Relaxed point defects in Ag3Sb2Cs9I6 (R-3m)

Each is one defect in a periodic cell, named by the atoms that it adds and removes. Nearby atoms may have rearranged, and its site needn't be the most stable one. Unless it was free, the lattice is the bulk crystal's, which may come from another functional.

One I vacancy (Ag9Cs27I17Sb6, net moment 1 μB), relaxed in r2SCAN+rVV10:
59
Lattice="-9.7141 -5.6084 0 9.7141 16.8253 0 3.238 -1.8695 -23.6976" pbc="T T T"
Ag -1.661 -4.698 -23.693
Ag 0.028 -1.89 -23.653
Ag -1.574 0.909 -23.694
Ag 1.651 0.921 -23.653
Ag 4.826 0.921 -23.653
Ag 3.238 3.787 -23.693
Ag 4.858 6.576 -23.653
Ag 6.448 9.33 -23.653
Ag 11.33 12.185 -23.653
Cs -3.238 -1.869 -21.816
Cs -0.001 3.738 -21.816
Sb 0.027 -0.015 -21.689
Sb 3.237 5.637 -21.689
Sb 6.451 11.204 -21.689
Cs 3.239 9.347 -21.404
Cs 3.238 1.992 -19.897
Cs 6.583 7.416 -19.897
Cs 9.608 13.025 -19.897
I -3.238 -1.869 -18.222
I -0.001 3.738 -18.222
Cs 0.016 -0.009 -17.158
Cs 3.238 5.627 -17.163
Cs 6.46 11.208 -17.163
I 3.238 1.851 -15.843
I 6.461 7.487 -15.843
I 9.73 13.096 -15.843
Cs 3.238 9.347 -14.529
Cs -3.238 -1.869 -14.428
Cs 0 3.739 -14.428
I 0.002 -0.001 -13.203
I 3.238 5.611 -13.213
I 6.474 11.216 -13.213
Cs 3.237 1.865 -11.877
Cs 6.474 7.479 -11.877
Cs 9.717 13.09 -11.877
I 3.238 9.348 -10.577
I -3.238 -1.869 -10.541
I 0 3.739 -10.541
Cs 0.001 -0.001 -9.29
Cs 3.238 5.61 -9.316
Cs 6.475 11.216 -9.316
I -6.48 -3.742 -7.915
I -3.235 1.868 -7.915
I 0.001 7.483 -7.915
Cs -3.237 -1.869 -6.591
Cs 0 3.738 -6.591
Cs 3.237 9.348 -6.607
I 3.238 5.61 -5.506
I 6.475 11.216 -5.506
I 0.001 -0.001 -5.442
Cs -6.494 -3.75 -3.821
Cs -3.221 1.86 -3.822
Cs 0.001 7.499 -3.821
Sb -3.253 -1.878 -1.939
Sb 0 3.756 -1.939
Cs 3.238 5.608 -1.917
Sb 3.253 9.339 -1.936
Cs 6.476 11.217 -1.917
Cs 0 0 -1.792
